Relaxed point defects in Ti2TaV3C4 (R-3m)

Each is one defect in a periodic cell, named by the atoms that it adds and removes. Nearby atoms may have rearranged, and its site needn't be the most stable one. Unless it was free, the lattice is the bulk crystal's, which may come from another functional.

One C vacancy (C31Ta8Ti16V24), relaxed in r2SCAN:
79
Lattice="-5.9901 -3.4584 7.1031 0 6.9168 7.1031 -5.9901 3.4584 -7.1031" pbc="T T T"
V -4.48 2.57 -4.765
V -5.995 5.206 -4.751
V -7.488 2.572 -4.744
Ta -5.987 3.45 -2.52
C -8.984 1.728 -1.319
C -5.992 1.702 -1.313
C -2.996 1.728 -1.31
C -7.502 4.341 -1.31
C -4.473 4.34 -1.3
C -5.986 6.914 -1.309
Ti -8.982 0.008 -0.004
Ti -5.99 0 0.002
Ti -2.992 -0.001 0.003
Ti -7.493 2.587 -0.004
Ti -4.497 2.608 0.008
Ti -1.498 2.592 -0.003
Ti -6.036 5.156 -0.049
Ti -7.472 7.772 0.002
C -4.515 0.846 1.309
C -10.508 0.854 1.304
C -7.471 0.855 1.304
C -1.472 0.852 1.305
C -8.989 3.485 1.304
C -5.99 3.46 1.312
C -3.019 3.507 1.321
C -7.484 6.035 1.307
C -5.974 8.651 1.307
V -7.461 4.324 2.338
V -1.523 4.337 2.342
V -7.489 -0.861 2.358
V -4.473 -0.876 2.364
V -5.994 1.728 2.358
V -4.545 4.225 2.447
V -10.501 4.319 2.352
V -8.967 6.928 2.359
V -2.937 7.011 2.447
Ta -8.99 1.732 2.503
Ta -2.996 1.719 2.506
Ta -5.943 6.89 2.517
Ta -5.996 0.003 4.593
Ta -8.976 5.188 4.584
Ta -3.013 5.198 4.588
V -8.989 -0.025 4.732
V -2.996 -0.014 4.738
V -7.468 2.61 4.732
V -4.506 2.61 4.727
V -1.491 2.608 4.736
V -7.495 7.786 4.725
V -10.495 2.601 4.758
V -5.991 5.172 4.755
V -4.479 7.79 4.755
C -5.992 -1.756 5.793
C -7.525 0.886 5.803
C -4.47 0.879 5.793
C -8.99 3.433 5.803
C -2.995 3.435 5.79
C -5.989 3.46 5.793
C -10.506 6.055 5.793
C -7.465 6.067 5.791
C -4.519 6.067 5.803
C -1.477 6.063 5.79
Ti -5.995 -3.453 7.097
Ti -4.495 -0.863 7.094
Ti -8.965 1.717 7.067
Ti -5.989 1.731 7.1
Ti -3.003 1.731 7.097
Ti -7.502 4.319 7.111
Ti -4.49 4.321 7.106
Ti -10.478 4.378 7.054
C -5.999 0.005 8.413
C -7.542 2.59 8.424
C -4.469 2.578 8.408
C -8.986 5.187 8.415
C -5.985 5.216 8.412
C -2.986 5.182 8.415
Ta -5.982 3.464 9.609
V -5.999 1.716 11.839
V -7.508 4.327 11.83
V -4.48 4.331 11.841
